Relaxed structures: P41212 Ti5Si4(001) on P42/mnm MgF2(100)

2 cells of Ti5Si4(001) on 6 of MgF2(100), with [1-10] along [001]; the film is strained by −2.9% and −3.9% in the plane and +1.7% along its normal. The learned potential PET-MAD placed the film on the substrate, for up to three pairs of terminations. DFT then relaxed up to 6 Å on each side of the interface, with the rest of the substrate held and the rest of the film rigid, and the same atoms of each slab alone.

The interface (96 F, 48 Mg, 32 Si and 40 Ti atoms), relaxed in r2SCAN+rVV10:
216
Lattice="9.08 0 0 0 9.1727 0 0 0 44.8" pbc="T T F"
F -0.001 1.638 6.882
F 3.026 1.638 6.882
F 6.052 1.638 6.882
F -0.001 6.224 6.882
F 3.026 6.224 6.882
F 6.052 6.224 6.882
Mg 1.513 2.237 7.864
Mg 4.539 2.237 7.864
Mg 7.566 2.237 7.864
Mg 1.513 6.823 7.864
Mg 4.539 6.823 7.864
Mg 7.566 6.823 7.864
F 0 3.308 8.711
F 3.026 3.308 8.711
F 6.053 3.308 8.711
F 0 7.894 8.711
F 3.026 7.894 8.711
F 6.053 7.894 8.711
F 1.513 0.953 9.323
F 4.539 0.953 9.323
F 7.566 0.953 9.323
F 1.513 5.539 9.323
F 4.539 5.539 9.323
F 7.566 5.539 9.323
Mg -0.001 0.003 10.201
Mg 3.026 0.003 10.201
Mg 6.053 0.003 10.201
Mg -0.001 4.589 10.201
Mg 3.026 4.589 10.201
Mg 6.053 4.589 10.201
F 1.513 3.659 11.09
F 4.54 3.659 11.09
F 7.566 3.659 11.09
F 1.513 8.246 11.09
F 4.54 8.246 11.09
F 7.566 8.246 11.09
F 0 1.375 11.611
F 3.027 1.375 11.611
F 6.053 1.375 11.611
F 0 5.961 11.611
F 3.027 5.961 11.611
F 6.053 5.961 11.611
Mg 1.513 2.293 12.511
Mg 4.54 2.293 12.511
Mg 7.567 2.293 12.511
Mg 1.513 6.88 12.511
Mg 4.54 6.88 12.511
Mg 7.567 6.88 12.511
F 0 3.198 13.416
F 3.027 3.198 13.416
F 6.053 3.198 13.416
F 0 7.784 13.416
F 3.027 7.784 13.416
F 6.053 7.784 13.416
F 1.513 0.905 13.9
F 4.54 0.905 13.9
F 7.567 0.905 13.9
F 1.513 5.491 13.9
F 4.54 5.491 13.9
F 7.567 5.491 13.9
Mg 0 0 14.804
Mg 3.027 0 14.804
Mg 6.053 0 14.804
Mg 0 4.586 14.804
Mg 3.027 4.586 14.804
Mg 6.053 4.586 14.804
F 1.513 3.682 15.709
F 4.54 3.682 15.709
F 7.567 3.682 15.709
F 1.513 8.268 15.709
F 4.54 8.268 15.709
F 7.567 8.268 15.709
F 0 1.388 16.193
F 3.027 1.388 16.193
F 6.053 1.388 16.193
F 0 5.975 16.193
F 3.027 5.975 16.193
F 6.053 5.975 16.193
Mg 1.513 2.293 17.098
Mg 4.54 2.293 17.098
Mg 7.567 2.293 17.098
Mg 1.513 6.88 17.098
Mg 4.54 6.88 17.098
Mg 7.567 6.88 17.098
F 0 3.198 18.003
F 3.027 3.198 18.003
F 6.053 3.198 18.003
F 0 7.784 18.003
F 3.027 7.784 18.003
F 6.053 7.784 18.003
F 1.513 0.905 18.486
F 4.54 0.905 18.486
F 7.567 0.905 18.486
F 1.513 5.491 18.486
F 4.54 5.491 18.486
F 7.567 5.491 18.486
Mg 0 0 19.391
Mg 3.027 0 19.391
Mg 6.053 0 19.391
Mg 0 4.586 19.391
Mg 3.027 4.586 19.391
Mg 6.053 4.586 19.391
F 4.527 3.639 20.241
F 4.547 8.234 20.24
F 7.561 8.226 20.249
F 7.587 3.646 20.275
F 1.51 3.653 20.293
F 1.512 8.223 20.261
F 6.062 1.34 20.831
F 0.01 5.936 20.834
F 3.014 1.342 20.859
F 0.012 1.353 20.86
F 3.017 5.92 20.857
F 6.058 5.907 20.869
Mg 1.52 2.322 21.75
Mg 4.536 2.301 21.679
Mg 7.577 2.294 21.725
Mg 1.497 6.881 21.748
Mg 4.535 6.924 21.673
Mg 7.59 6.899 21.7
F 6.037 3.337 22.388
F 3.034 7.912 22.446
F 6.063 7.851 22.51
F 9.057 7.927 22.485
F 3.053 3.3 22.56
F 0.016 3.227 22.655
F 7.513 0.96 23.227
F 4.584 1.057 23.218
F 4.516 5.634 23.185
F 7.685 5.59 23.215
F 1.509 1.035 23.284
F 1.471 5.521 23.29
Mg 6.086 4.681 23.756
Mg 3.079 0.002 23.958
Mg 9.023 0.001 24.044
Mg 3.057 4.628 24.051
Mg 6.031 9.08 24.072
Mg 0.031 4.409 24.27
F 1.505 8.009 24.458
F 7.344 3.465 24.594
F 4.684 3.541 24.723
F 7.54 7.943 24.73
F 4.509 8.154 24.692
F 1.755 3.468 24.965
Ti 6.046 3.082 26.246
Ti 1.609 7.655 26.364
Si 7.553 1.131 26.753
Ti 3.044 3.076 26.769
Si 3.044 5.713 26.831
Ti 7.706 7.653 26.785
Si 7.6 5.057 26.99
Si 3.023 0.503 27.06
Ti 0.698 0.754 27.699
Ti 5.298 5.335 27.718
Ti 5.303 0.751 27.761
Ti 0.758 5.36 27.824
Si 1.192 3.062 28.449
Si 5.779 7.642 28.43
Si 4.907 3.069 28.488
Si 0.392 7.674 28.555
Ti 7.575 3.052 28.743
Ti 3.058 7.67 28.815
Ti 7.585 0.078 29.27
Ti 3.044 4.655 29.277
Ti 3.049 1.682 29.722
Ti 7.605 6.263 29.728
Si 0.312 1.66 30.081
Si 4.873 6.246 30.077
Si 5.755 1.676 30.196
Si 1.222 6.266 30.235
Ti 0.825 3.966 30.806
Ti 5.34 3.991 30.844
Ti 5.369 8.551 30.796
Ti 0.803 8.589 30.88
Si 7.609 4.387 31.468
Si 3.077 8.974 31.461
Si 3.068 3.503 31.599
Si 7.606 8.092 31.598
Ti 7.604 1.65 31.986
Ti 3.064 6.237 31.986
Ti 1.487 1.66 32.387
Ti 6.027 6.246 32.387
Ti 4.474 1.647 32.785
Ti 9.014 6.233 32.785
Si 9.006 3.51 33.153
Si 4.466 8.096 33.153
Si 4.458 4.378 33.304
Si 8.998 8.964 33.304
Ti 2.156 3.984 33.935
Ti 6.73 4.008 33.892
Ti 2.191 8.594 33.892
Ti 6.696 8.57 33.935
Si 6.31 1.685 34.559
Si 1.77 6.272 34.559
Si 2.681 1.671 34.673
Si 7.221 6.258 34.673
Ti 9.025 1.703 35.007
Ti 4.485 6.289 35.007
Ti 4.486 0.082 35.469
Ti 9.026 4.669 35.469
Ti 4.488 3.079 35.995
Ti 9.028 7.665 35.995
Si 7.134 3.1 36.24
Si 2.594 7.687 36.24
Si 1.824 3.094 36.301
Si 6.364 7.68 36.301
Ti 2.254 0.779 37.039
Ti 6.711 0.802 36.983
Ti 2.171 5.388 36.983
Ti 6.794 5.365 37.039
Si 9.014 0.564 37.606
Si 4.474 5.15 37.606
Ti 9.002 3.1 37.864
Ti 4.462 7.686 37.864
Si 4.492 1.07 37.967
Si 9.032 5.657 37.967

The strained slab of P41212 Ti5Si4(001) alone (32 Si and 40 Ti atoms), relaxed in r2SCAN+rVV10:
72
Lattice="9.08 0 0 0 9.1727 0 0 0 25.6" pbc="T T F"
Ti 6.073 3.029 6.945
Ti 1.533 7.616 6.945
Si 7.546 1.027 7.383
Si 3.006 5.614 7.382
Si 3.039 0.433 7.615
Ti 3.147 3.011 7.565
Si 7.579 5.019 7.614
Ti 7.687 7.597 7.565
Ti 0.715 0.716 8.345
Ti 5.256 5.302 8.345
Ti 5.295 0.719 8.449
Ti 0.755 5.305 8.449
Si 1.214 3.018 9.119
Si 5.754 7.604 9.119
Si 4.977 3.046 9.201
Si 0.437 7.632 9.201
Ti 7.605 3.01 9.371
Ti 3.065 7.596 9.371
Ti 7.603 0.026 9.935
Ti 3.063 4.613 9.935
Ti 3.08 1.645 10.392
Ti 7.62 6.232 10.392
Si 0.331 1.614 10.744
Si 4.871 6.2 10.744
Si 5.783 1.631 10.878
Si 1.243 6.218 10.878
Ti 0.84 3.921 11.471
Ti 5.365 3.954 11.535
Ti 0.825 8.54 11.535
Ti 5.38 8.508 11.471
Si 7.632 4.354 12.138
Si 3.092 8.941 12.138
Si 3.084 3.467 12.266
Si 7.625 8.053 12.265
Ti 7.622 1.609 12.654
Ti 3.082 6.196 12.654
Ti 1.505 1.619 13.055
Ti 6.045 6.205 13.055
Ti 4.492 1.606 13.454
Ti 9.032 6.192 13.454
Si 9.024 3.469 13.822
Si 4.484 8.056 13.822
Si 4.476 4.337 13.972
Si 9.016 8.923 13.972
Ti 2.174 3.943 14.604
Ti 6.748 3.967 14.56
Ti 6.714 8.529 14.604
Ti 2.208 8.553 14.56
Si 6.328 1.645 15.227
Si 1.788 6.231 15.227
Si 2.698 1.63 15.342
Si 7.239 6.217 15.342
Ti 9.043 1.662 15.676
Ti 4.503 6.249 15.676
Ti 4.504 0.042 16.137
Ti 9.044 4.628 16.137
Ti 4.505 3.038 16.663
Ti 9.045 7.625 16.663
Si 7.152 3.059 16.909
Si 2.612 7.646 16.909
Si 1.842 3.053 16.97
Si 6.382 7.639 16.97
Ti 2.271 0.738 17.708
Ti 6.728 0.761 17.651
Ti 2.188 5.347 17.651
Ti 6.811 5.324 17.708
Si 9.031 0.523 18.275
Si 4.491 5.109 18.275
Ti 9.019 3.059 18.532
Ti 4.479 7.646 18.532
Si 4.509 1.029 18.635
Si 9.049 5.616 18.635

The interface (96 F, 48 Mg, 32 Si and 40 Ti atoms), relaxed in r2SCAN+rVV10:
216
Lattice="9.08 0 0 0 9.1727 0 0 0 44.8" pbc="T T F"
F -0.001 1.638 6.849
F 3.026 1.638 6.849
F 6.052 1.638 6.849
F -0.001 6.224 6.849
F 3.026 6.224 6.849
F 6.052 6.224 6.849
Mg 1.513 2.237 7.831
Mg 4.539 2.237 7.831
Mg 7.566 2.237 7.831
Mg 1.513 6.823 7.831
Mg 4.539 6.823 7.831
Mg 7.566 6.823 7.831
F 0 3.308 8.678
F 3.026 3.308 8.678
F 6.053 3.308 8.678
F 0 7.894 8.678
F 3.026 7.894 8.678
F 6.053 7.894 8.678
F 1.513 0.953 9.291
F 4.539 0.953 9.291
F 7.566 0.953 9.291
F 1.513 5.539 9.291
F 4.539 5.539 9.291
F 7.566 5.539 9.291
Mg -0.001 0.003 10.169
Mg 3.026 0.003 10.169
Mg 6.053 0.003 10.169
Mg -0.001 4.589 10.169
Mg 3.026 4.589 10.169
Mg 6.053 4.589 10.169
F 1.513 3.659 11.057
F 4.54 3.659 11.057
F 7.566 3.659 11.057
F 1.513 8.246 11.057
F 4.54 8.246 11.057
F 7.566 8.246 11.057
F 0 1.375 11.578
F 3.027 1.375 11.578
F 6.053 1.375 11.578
F 0 5.961 11.578
F 3.027 5.961 11.578
F 6.053 5.961 11.578
Mg 1.513 2.293 12.479
Mg 4.54 2.293 12.479
Mg 7.567 2.293 12.479
Mg 1.513 6.88 12.479
Mg 4.54 6.88 12.479
Mg 7.567 6.88 12.479
F 0 3.198 13.384
F 3.027 3.198 13.384
F 6.053 3.198 13.384
F 0 7.784 13.384
F 3.027 7.784 13.384
F 6.053 7.784 13.384
F 1.513 0.905 13.867
F 4.54 0.905 13.867
F 7.567 0.905 13.867
F 1.513 5.491 13.867
F 4.54 5.491 13.867
F 7.567 5.491 13.867
Mg 0 0 14.772
Mg 3.027 0 14.772
Mg 6.053 0 14.772
Mg 0 4.586 14.772
Mg 3.027 4.586 14.772
Mg 6.053 4.586 14.772
F 1.513 3.682 15.677
F 4.54 3.682 15.677
F 7.567 3.682 15.677
F 1.513 8.268 15.677
F 4.54 8.268 15.677
F 7.567 8.268 15.677
F 0 1.388 16.16
F 3.027 1.388 16.16
F 6.053 1.388 16.16
F 0 5.975 16.16
F 3.027 5.975 16.16
F 6.053 5.975 16.16
Mg 1.513 2.293 17.065
Mg 4.54 2.293 17.065
Mg 7.567 2.293 17.065
Mg 1.513 6.88 17.065
Mg 4.54 6.88 17.065
Mg 7.567 6.88 17.065
F 0 3.198 17.97
F 3.027 3.198 17.97
F 6.053 3.198 17.97
F 0 7.784 17.97
F 3.027 7.784 17.97
F 6.053 7.784 17.97
F 1.513 0.905 18.453
F 4.54 0.905 18.453
F 7.567 0.905 18.453
F 1.513 5.491 18.453
F 4.54 5.491 18.453
F 7.567 5.491 18.453
Mg 0 0 19.358
Mg 3.027 0 19.358
Mg 6.053 0 19.358
Mg 0 4.586 19.358
Mg 3.027 4.586 19.358
Mg 6.053 4.586 19.358
F 4.543 3.675 20.243
F 1.513 3.691 20.276
F 7.559 3.666 20.276
F 1.5 8.248 20.257
F 4.54 8.264 20.269
F 7.571 8.266 20.292
F 3.039 5.967 20.736
F -0.001 1.397 20.763
F 3.004 1.382 20.771
F 6.07 1.376 20.775
F 6.049 5.952 20.793
F 9.035 5.972 20.767
Mg 4.543 2.312 21.619
Mg 1.492 6.842 21.63
Mg 1.495 2.336 21.699
Mg 7.573 2.274 21.708
Mg 4.529 6.867 21.668
Mg 7.555 6.89 21.714
F 2.977 7.784 22.501
F 3.081 3.213 22.562
F 6.03 3.206 22.587
F 9.036 3.247 22.578
F 6.026 7.819 22.558
F 0.033 7.736 22.672
F 1.531 5.376 22.936
F 4.545 0.929 22.997
F 1.435 0.924 23.064
F 7.642 0.88 23.166
F 4.49 5.554 23.157
F 7.492 5.566 23.178
Mg 3.036 0.051 23.76
Mg 6.024 0.011 23.961
Mg 5.958 4.548 24.003
Mg 0.024 4.627 24.003
Mg 2.955 4.565 24.041
Mg 0.001 9.057 24.15
F 1.624 3.22 24.703
F 7.532 3.772 24.84
F 4.359 8.19 24.789
F 7.447 8.108 24.971
F 4.444 3.929 25.091
F 1.758 8.71 25.064
Si 1.233 5.942 26.07
Si 5.951 1.406 26.175
Ti 1.416 3.353 26.72
Ti 3.041 7.929 26.7
Ti 6.104 8.012 26.75
Ti 7.593 3.372 26.807
Si 9.031 1.399 27.425
Ti 4.643 3.305 27.396
Si 4.573 6.105 27.489
Ti 0.05 7.821 27.52
Si 4.474 0.635 27.782
Si 9.041 5.192 27.861
Ti 2.189 1.002 28.381
Ti 2.327 5.624 28.407
Ti 6.762 5.593 28.415
Ti 6.82 1.009 28.52
Si 2.678 3.317 29.013
Si 1.933 7.918 29.128
Si 7.2 7.894 29.074
Si 6.434 3.33 29.161
Ti 0.013 3.291 29.543
Ti 4.574 7.929 29.564
Ti 0.007 0.304 29.929
Ti 4.544 4.901 29.913
Ti 4.539 1.915 30.334
Ti 0.026 6.503 30.335
Si 1.832 1.905 30.732
Si 6.365 6.488 30.758
Si 7.248 1.922 30.896
Si 2.716 6.506 30.864
Ti 2.323 4.211 31.437
Ti 6.837 4.236 31.506
Ti 2.299 8.819 31.493
Ti 6.862 8.801 31.455
Si 4.566 0.046 32.115
Si 0.026 4.632 32.115
Si 4.554 3.742 32.26
Si 0.014 8.329 32.26
Ti 0.027 1.899 32.634
Ti 4.567 6.486 32.634
Ti 2.995 1.903 33.027
Ti 7.535 6.489 33.027
Ti 5.973 1.903 33.437
Ti 1.433 6.489 33.437
Si 1.438 3.776 33.789
Si 5.978 8.362 33.789
Si 1.43 0.013 33.933
Si 5.97 4.599 33.933
Ti 3.659 4.23 34.618
Ti 8.249 4.254 34.564
Ti 3.709 8.84 34.564
Ti 8.198 8.817 34.618
Si 7.81 1.944 35.239
Si 3.27 6.531 35.239
Si 4.169 1.934 35.35
Si 8.709 6.52 35.35
Ti 1.439 1.935 35.555
Ti 5.979 6.521 35.555
Ti 5.991 0.366 36.131
Ti 1.451 4.952 36.131
Ti 5.998 3.403 36.465
Ti 1.458 7.989 36.465
Si 8.782 3.278 36.98
Si 4.242 7.864 36.98
Si 3.152 3.261 37.058
Si 7.692 7.847 37.058
Ti 8.158 0.991 37.619
Ti 3.618 5.578 37.619
Ti 3.835 0.976 37.678
Ti 8.375 5.562 37.678
Si 1.452 0.937 37.995
Si 5.992 5.523 37.995

The strained slab of P41212 Ti5Si4(001) alone (32 Si and 40 Ti atoms), relaxed in r2SCAN+rVV10:
72
Lattice="9.08 0 0 0 9.1727 0 0 0 25.6" pbc="T T F"
Si 5.813 1.301 6.814
Si 1.273 5.888 6.814
Ti 7.483 3.317 7.592
Ti 1.452 3.393 7.557
Ti 2.943 7.903 7.592
Ti 5.992 7.979 7.557
Si 9.037 1.431 8.213
Si 4.497 6.017 8.213
Ti 4.599 3.217 8.309
Ti 0.059 7.804 8.309
Si 4.44 0.595 8.572
Si 8.98 5.181 8.572
Ti 2.161 0.985 9.204
Ti 6.798 1.007 9.24
Ti 2.258 5.593 9.24
Ti 6.701 5.572 9.204
Si 2.631 3.296 9.859
Si 7.171 7.883 9.859
Si 6.423 3.309 9.966
Si 1.883 7.895 9.966
Ti 9.065 3.303 10.336
Ti 4.524 7.889 10.336
Ti 9.047 0.288 10.723
Ti 4.507 4.875 10.723
Ti 4.512 1.894 11.149
Ti 9.052 6.481 11.149
Si 1.784 1.881 11.55
Si 6.324 6.468 11.55
Si 7.218 1.895 11.681
Si 2.678 6.481 11.681
Ti 2.284 4.191 12.255
Ti 6.801 4.211 12.31
Ti 2.261 8.798 12.31
Ti 6.824 8.778 12.255
Si 4.528 0.023 12.921
Si 9.068 4.61 12.921
Si 4.516 3.72 13.066
Si 9.056 8.306 13.066
Ti 9.069 1.877 13.44
Ti 4.529 6.463 13.44
Ti 2.957 1.88 13.833
Ti 7.497 6.467 13.833
Ti 5.935 1.881 14.243
Ti 1.395 6.467 14.243
Si 1.4 3.753 14.595
Si 5.94 8.339 14.595
Si 5.932 4.576 14.739
Si 1.392 9.163 14.739
Ti 3.62 4.208 15.424
Ti 8.211 4.231 15.37
Ti 3.671 8.818 15.37
Ti 8.16 8.794 15.424
Si 7.772 1.922 16.045
Si 3.232 6.508 16.045
Si 4.131 1.911 16.156
Si 8.671 6.497 16.156
Ti 1.401 1.912 16.361
Ti 5.94 6.499 16.361
Ti 5.953 0.343 16.937
Ti 1.413 4.93 16.937
Ti 5.96 3.38 17.271
Ti 1.42 7.966 17.271
Si 8.744 3.255 17.787
Si 4.204 7.842 17.787
Si 3.114 3.238 17.863
Si 7.654 7.825 17.863
Ti 8.12 0.969 18.425
Ti 3.58 5.555 18.425
Ti 3.797 0.953 18.484
Ti 8.337 5.539 18.484
Si 1.414 0.914 18.801
Si 5.954 5.5 18.801

The interface (96 F, 48 Mg, 32 Si and 40 Ti atoms), relaxed in r2SCAN+rVV10:
216
Lattice="9.08 0 0 0 9.1727 0 0 0 44.8" pbc="T T F"
F -0.001 1.638 6.819
F 3.026 1.638 6.819
F 6.052 1.638 6.819
F -0.001 6.224 6.819
F 3.026 6.224 6.819
F 6.052 6.224 6.819
Mg 1.513 2.237 7.801
Mg 4.539 2.237 7.801
Mg 7.566 2.237 7.801
Mg 1.513 6.823 7.801
Mg 4.539 6.823 7.801
Mg 7.566 6.823 7.801
F 0 3.308 8.648
F 3.026 3.308 8.648
F 6.053 3.308 8.648
F 0 7.894 8.648
F 3.026 7.894 8.648
F 6.053 7.894 8.648
F 1.513 0.953 9.261
F 4.539 0.953 9.261
F 7.566 0.953 9.261
F 1.513 5.539 9.261
F 4.539 5.539 9.261
F 7.566 5.539 9.261
Mg -0.001 0.003 10.139
Mg 3.026 0.003 10.139
Mg 6.053 0.003 10.139
Mg -0.001 4.589 10.139
Mg 3.026 4.589 10.139
Mg 6.053 4.589 10.139
F 1.513 3.659 11.027
F 4.54 3.659 11.027
F 7.566 3.659 11.027
F 1.513 8.246 11.027
F 4.54 8.246 11.027
F 7.566 8.246 11.027
F 0 1.375 11.548
F 3.027 1.375 11.548
F 6.053 1.375 11.548
F 0 5.961 11.548
F 3.027 5.961 11.548
F 6.053 5.961 11.548
Mg 1.513 2.293 12.449
Mg 4.54 2.293 12.449
Mg 7.567 2.293 12.449
Mg 1.513 6.88 12.449
Mg 4.54 6.88 12.449
Mg 7.567 6.88 12.449
F 0 3.198 13.354
F 3.027 3.198 13.354
F 6.053 3.198 13.354
F 0 7.784 13.354
F 3.027 7.784 13.354
F 6.053 7.784 13.354
F 1.513 0.905 13.837
F 4.54 0.905 13.837
F 7.567 0.905 13.837
F 1.513 5.491 13.837
F 4.54 5.491 13.837
F 7.567 5.491 13.837
Mg 0 0 14.742
Mg 3.027 0 14.742
Mg 6.053 0 14.742
Mg 0 4.586 14.742
Mg 3.027 4.586 14.742
Mg 6.053 4.586 14.742
F 1.513 3.682 15.647
F 4.54 3.682 15.647
F 7.567 3.682 15.647
F 1.513 8.268 15.647
F 4.54 8.268 15.647
F 7.567 8.268 15.647
F 0 1.388 16.13
F 3.027 1.388 16.13
F 6.053 1.388 16.13
F 0 5.975 16.13
F 3.027 5.975 16.13
F 6.053 5.975 16.13
Mg 1.513 2.293 17.035
Mg 4.54 2.293 17.035
Mg 7.567 2.293 17.035
Mg 1.513 6.88 17.035
Mg 4.54 6.88 17.035
Mg 7.567 6.88 17.035
F 0 3.198 17.94
F 3.027 3.198 17.94
F 6.053 3.198 17.94
F 0 7.784 17.94
F 3.027 7.784 17.94
F 6.053 7.784 17.94
F 1.513 0.905 18.423
F 4.54 0.905 18.423
F 7.567 0.905 18.423
F 1.513 5.491 18.423
F 4.54 5.491 18.423
F 7.567 5.491 18.423
Mg 0 0 19.328
Mg 3.027 0 19.328
Mg 6.053 0 19.328
Mg 0 4.586 19.328
Mg 3.027 4.586 19.328
Mg 6.053 4.586 19.328
F 7.554 3.653 20.228
F 1.52 8.252 20.229
F 4.536 8.273 20.218
F 7.568 8.286 20.22
F 1.531 3.68 20.275
F 4.531 3.673 20.279
F 0.026 1.371 20.737
F 0.01 5.968 20.718
F 3.018 5.989 20.699
F 6.072 5.984 20.715
F 3.023 1.374 20.799
F 6.018 1.36 20.751
Mg 7.563 2.233 21.617
Mg 1.531 6.848 21.636
Mg 4.533 6.915 21.595
Mg 7.584 6.938 21.599
Mg 1.508 2.303 21.709
Mg 4.524 2.267 21.702
F 9.015 3.239 22.48
F 0.057 7.787 22.488
F 3.018 7.799 22.547
F 6.043 7.803 22.504
F 6.059 3.168 22.554
F 3.047 3.181 22.729
F 4.485 5.47 22.873
F 7.585 0.859 23.024
F 7.636 5.578 22.977
F 1.507 0.93 23.118
F 1.499 5.447 23.13
F 4.591 0.912 23.207
Mg 6.093 4.688 23.697
Mg 9.042 4.537 23.944
Mg 3.078 9.125 24.012
Mg 9.064 9.05 23.951
Mg 3.027 4.636 24.114
Mg 6.115 9.076 24.069
F 7.618 8.058 24.72
F 4.618 7.954 24.817
F 0.981 3.187 24.856
F 7.455 4.058 24.898
F 1.546 8.455 24.959
F 4.783 4.651 25.062
Si 7.06 1.543 26.31
Ti 0.622 1.929 26.427
Si 2.239 6.027 26.449
Ti 4.869 6.33 26.416
Si 3.148 1.595 26.667
Si 7.394 6.198 26.978
Ti 7.25 3.833 27.129
Ti 2.627 8.393 27.087
Ti 7.267 8.524 27.287
Ti 2.781 3.856 27.468
Si 0.448 8.997 28.036
Si 5.051 4.403 28.101
Si 4.923 8.178 28.14
Si 0.406 3.605 28.189
Ti 5.065 1.654 28.368
Ti 0.426 6.239 28.434
Ti 7.966 1.651 28.85
Ti 3.42 6.219 28.857
Ti 1.825 1.654 29.332
Ti 6.32 6.276 29.427
Si 1.879 8.083 29.625
Si 6.439 3.483 29.667
Si 1.851 4.381 29.846
Si 6.394 8.975 29.762
Ti 4.135 3.987 30.424
Ti 8.667 8.592 30.421
Ti 8.641 3.969 30.535
Ti 4.101 8.553 30.506
Si 3.713 1.675 31.047
Si 8.264 6.27 31.044
Si 0.027 1.666 31.196
Si 4.54 6.247 31.214
Ti 6.404 1.664 31.551
Ti 1.862 6.271 31.554
Ti 1.865 0.065 31.991
Ti 6.404 4.651 31.991
Ti 1.877 3.082 32.392
Ti 6.417 7.668 32.392
Si 4.573 3.07 32.769
Si 0.033 7.656 32.769
Si 8.257 3.061 32.919
Si 3.717 7.647 32.919
Ti 8.649 0.737 33.531
Ti 4.08 0.77 33.47
Ti 4.109 5.324 33.531
Ti 8.62 5.356 33.47
Si 6.38 0.353 34.152
Si 1.84 4.939 34.152
Si 1.855 1.269 34.281
Si 6.396 5.855 34.281
Ti 6.38 3.095 34.644
Ti 1.84 7.681 34.644
Ti 3.407 3.1 35.088
Ti 7.947 7.686 35.088
Ti 0.46 3.106 35.567
Ti 5 7.692 35.567
Si 4.959 1.188 35.812
Si 0.419 5.774 35.812
Si 0.442 0.371 35.9
Si 4.982 4.957 35.9
Ti 7.256 0.815 36.592
Ti 2.716 5.401 36.592
Ti 2.716 0.873 36.668
Ti 7.256 5.459 36.668
Si 7.56 3.129 37.294
Si 3.02 7.715 37.294
Ti 4.995 3.011 37.459
Ti 0.455 7.597 37.459
Si 2.389 3.155 37.603
Si 6.929 7.742 37.603
Ti 4.949 0.066 38.07
Ti 0.409 4.652 38.07

The strained slab of P41212 Ti5Si4(001) alone (32 Si and 40 Ti atoms), relaxed in r2SCAN+rVV10:
72
Lattice="9.08 0 0 0 9.1727 0 0 0 25.6" pbc="T T F"
Si 6.964 1.648 6.893
Si 2.423 6.234 6.893
Ti 0.445 1.675 7.056
Ti 4.984 6.261 7.056
Si 2.972 1.665 7.278
Si 7.512 6.252 7.278
Ti 7.3 3.897 7.817
Ti 2.76 8.483 7.817
Ti 2.724 4 7.875
Ti 7.264 8.587 7.875
Si 5.005 4.337 8.614
Si 0.465 8.923 8.614
Si 0.451 3.558 8.697
Si 4.991 8.144 8.697
Ti 5.019 1.636 8.908
Ti 0.479 6.222 8.908
Ti 7.985 1.637 9.426
Ti 3.445 6.223 9.426
Ti 1.826 1.645 9.903
Ti 6.366 6.231 9.903
Si 6.419 3.469 10.223
Si 1.879 8.055 10.223
Si 1.859 4.386 10.343
Si 6.399 8.973 10.343
Ti 4.124 3.981 10.988
Ti 8.645 3.952 11.049
Ti 4.104 8.538 11.049
Ti 8.664 8.567 10.988
Si 3.726 1.66 11.598
Si 8.266 6.247 11.598
Si 0.034 1.651 11.755
Si 4.574 6.237 11.755
Ti 6.417 1.65 12.118
Ti 1.877 6.236 12.118
Ti 1.874 0.048 12.545
Ti 6.414 4.635 12.545
Ti 1.886 3.066 12.946
Ti 6.426 7.652 12.946
Si 4.582 3.054 13.323
Si 0.042 7.64 13.323
Si 8.266 3.045 13.473
Si 3.726 7.631 13.473
Ti 4.089 0.754 14.024
Ti 8.629 5.34 14.024
Ti 8.659 0.721 14.085
Ti 4.119 5.308 14.085
Si 6.39 0.337 14.706
Si 1.85 4.923 14.706
Si 1.865 1.253 14.835
Si 6.405 5.839 14.835
Ti 6.389 3.078 15.197
Ti 1.849 7.665 15.197
Ti 3.416 3.084 15.642
Ti 7.956 7.67 15.642
Ti 0.47 3.09 16.121
Ti 5.01 7.676 16.121
Si 4.968 1.172 16.366
Si 0.428 5.758 16.366
Si 0.451 0.355 16.454
Si 4.991 4.941 16.454
Ti 7.266 0.799 17.145
Ti 2.726 5.385 17.145
Ti 2.726 0.856 17.222
Ti 7.266 5.443 17.222
Si 7.57 3.113 17.848
Si 3.03 7.699 17.848
Ti 5.005 2.995 18.013
Ti 0.465 7.581 18.013
Si 2.399 3.139 18.156
Si 6.939 7.725 18.156
Ti 4.958 0.05 18.624
Ti 0.418 4.636 18.624
